Relaxed surfaces of SiTe2 (I-43m)

Miller indices refer to the conventional cell with roughly a = 11.5 Å. A slab's termination, or an adsorbate's site, needn't be the most stable one. Unless it was free, the lattice is the bulk crystal's, which may come from another functional.

A (110) slab (12 Si and 24 Te atoms), relaxed in r2SCAN with the first 12 atoms held:
36
Lattice="10.037 0 0 -3.3457 9.463 0 0 0 30.6503" pbc="T T F"
Te 4.192 5.929 13.103
Si 5.018 3.549 13.276
Si 1.673 5.914 13.276
Te 7.538 3.691 13.375
Te 0.968 8.337 13.375
Te 4.313 2.251 15.325
Te 0.685 4.817 15.325
Te 7.538 3.691 17.275
Te 0.968 8.337 17.275
Si 5.018 3.549 17.374
Si 1.673 5.914 17.374
Te 4.192 5.929 17.547
Te 6.852 6.872 7.915
Te 0.31 8.502 9.066
Te 7.457 4.208 9.171
Te 0.47 1.293 9.511
Si -2.157 8.313 9.613
Si 8.18 1.774 10.301
Te 3.847 8.962 10.405
Si 1.447 9.397 11.137
Te 4.018 2.339 11.288
Te 0.703 4.738 11.277
Si -1.803 5.126 11.406
Te -2.6 7.433 11.926
Te 7.875 0.026 18.724
Si 5.433 0.009 19.244
Te 4.232 2.242 19.373
Te 0.866 4.568 19.362
Si 8.378 4.497 19.513
Te 7.167 6.615 20.245
Si -1.054 8.303 20.35
Si 8.557 0.737 21.037
Te 1.063 0.874 21.139
Te 1.482 8.434 21.48
Te 7.912 3.127 21.584
Te 4.195 8.751 22.736

A (110) slab (12 Si and 24 Te atoms), relaxed in r2SCAN with the first 18 atoms held:
36
Lattice="10.037 0 0 -3.3457 9.463 0 0 0 28.7006" pbc="T T F"
Te 4.192 5.929 11.153
Si 5.018 3.549 11.327
Si 1.673 5.914 11.327
Te 7.538 3.691 11.426
Te 0.968 8.337 11.426
Te 4.313 2.251 13.375
Te 0.685 4.817 13.375
Te 7.538 3.691 15.325
Te 0.968 8.337 15.325
Si 5.018 3.549 15.424
Si 1.673 5.914 15.424
Te 4.192 5.929 15.597
Te 4.03 2.323 17.399
Te 0.847 4.574 17.399
Si 5.018 0 17.473
Si -1.673 4.731 17.473
Te 7.376 7.054 17.547
Te 4.192 9.306 17.547
Te 7.708 3.649 7.121
Te 0.871 8.484 7.121
Te 0.806 1.139 7.332
Si 8.336 1.199 7.311
Si -1.648 8.259 7.311
Si 5.041 0.018 9.293
Si -1.663 4.759 9.293
Te 4.026 2.329 9.352
Te 0.854 4.572 9.352
Te 7.484 7.108 9.37
Te 4.207 9.425 9.37
Te 0.885 1.251 18.575
Si 8.556 1.209 19.406
Si -1.712 8.47 19.406
Te 7.734 3.596 19.666
Te 0.812 8.49 19.666
Te 8.477 0.199 21.716
Te -2.638 8.058 21.716

A (211) slab (18 Si and 36 Te atoms), relaxed in r2SCAN with the first 27 atoms held:
54
Lattice="10.037 0 0 0 16.3903 0 0 0 29.8089" pbc="T T F"
Te 4.03 4.172 11.933
Te 4.313 8.195 11.861
Te 4.03 12.219 11.933
Te 7.659 1.95 13.216
Si 5.018 6.146 13.159
Si 5.018 10.244 13.159
Te 7.659 14.441 13.216
Te 7.538 6.245 13.302
Te 7.538 10.145 13.302
Te 0.847 4.172 14.184
Te 0.847 12.219 14.184
Si 8.364 4.098 14.342
Si 8.364 12.293 14.342
Te 0.685 8.195 14.427
Te 4.192 5.973 15.539
Si 1.673 6.146 15.525
Si 1.673 10.244 15.525
Te 4.192 10.417 15.539
Te 7.659 0 16.593
Te 7.376 4.023 16.665
Te 7.376 12.367 16.665
Si 8.364 2.049 17.89
Te 0.968 6.245 17.947
Te 0.968 10.145 17.947
Si 8.364 14.342 17.89
Te 0.847 1.95 18.033
Te 0.847 14.441 18.033
Te 2.229 13.061 6.595
Te 1.132 0.333 7.383
Te 3.512 11.137 8.051
Te 1.015 4.284 8.363
Si 1.896 14.62 8.547
Te 4.472 2.169 8.622
Si 1.931 2.117 9.005
Te 7.367 12.36 9.324
Te 8.303 3.809 9.442
Te 4.236 15.042 9.425
Si 4.877 12.616 9.599
Te 7.68 16.38 9.723
Si 5.786 3.306 10.413
Te 0.777 13.634 10.624
Si 8.357 14.189 10.772
Si 8.871 1.848 10.982
Te 1.285 1.437 11.36
Te 4.222 0.049 17.9
Si 1.845 12.334 18.638
Te 3.837 3.952 19.515
Si 1.183 4.083 19.474
Te 4.118 12.475 19.556
Si 4.783 1.684 19.776
Si 4.908 14.937 19.769
Te 7.277 2.143 20.165
Te 7.359 14.282 20.203
Te 4.209 0.006 21.68

A (111) slab (24 Si and 48 Te atoms), relaxed in r2SCAN with the first 24 atoms held:
72
Lattice="16.3903 0 0 8.1952 14.1944 0 0 0 27.8045" pbc="T T F"
Si 6.146 1.183 11.464
Si 10.244 1.183 11.464
Si 4.098 4.731 11.464
Si 12.293 4.731 11.464
Si 6.146 8.28 11.464
Si 10.244 8.28 11.464
Te 16.39 4.817 13.821
Te 12.367 11.786 13.821
Te 20.414 11.786 13.821
Te 5.973 1.197 13.983
Te 10.417 1.197 13.983
Te 4.023 4.574 13.983
Te 12.367 4.574 13.983
Te 6.245 8.423 13.983
Te 10.145 8.423 13.983
Te 14.441 8.337 14.104
Te 18.34 8.337 14.104
Te 16.39 11.714 14.104
Si 14.342 5.914 14.809
Si 18.439 5.914 14.809
Si 12.293 9.463 14.809
Si 20.488 9.463 14.809
Si 14.342 13.012 14.809
Si 18.439 13.012 14.809
Te 12.338 2.349 7.137
Te 8.087 9.514 7.141
Te 3.908 2.246 7.187
Te 16.429 2.339 7.343
Te 18.728 5.835 7.262
Te 10.262 12.768 7.327
Te 22.358 13.073 7.315
Si 10.442 10.25 8.166
Si 20.072 14.129 8.176
Si 14.322 3.092 8.301
Si 18.446 3.727 8.274
Si 6.508 10.925 8.314
Si 3.621 0.115 8.357
Te 4.243 7.016 10.32
Te 8.204 0.116 10.407
Te 12.212 7.056 10.43
Te 14.545 3.885 10.615
Te 12.612 13.684 10.598
Te 12.352 0.073 10.699
Te 6.192 3.552 10.681
Te 10.174 3.609 10.738
Te 10.135 10.651 10.688
Te 22.19 10.677 10.652
Te 2.051 3.431 10.783
Te 8.185 6.993 10.782
Te 3.194 1.648 16.154
Te 15.928 2.248 16.572
Te 22.724 13.066 16.77
Te 18.567 5.553 17.321
Te 14.083 5.919 17.311
Te 20.608 9.305 17.331
Te 18.475 13.112 17.338
Te 14.337 13.187 17.335
Te 12.162 9.426 17.356
Si 18.058 3.074 17.596
Te 8.142 9.47 17.57
Te 12.15 2.376 17.691
Si 10.167 10.845 17.746
Si 20.732 14.101 17.95
Si 4.049 0.228 18.029
Si 22.439 10.914 17.97
Si 14.415 3.5 18.092
Te 10.062 13.05 18.698
Te 4.572 1.535 20.008
Te 1.727 2.545 20.068
Te 15.292 3.687 20.362
Te 22.101 11.216 20.443
Te 21.058 13.78 20.407
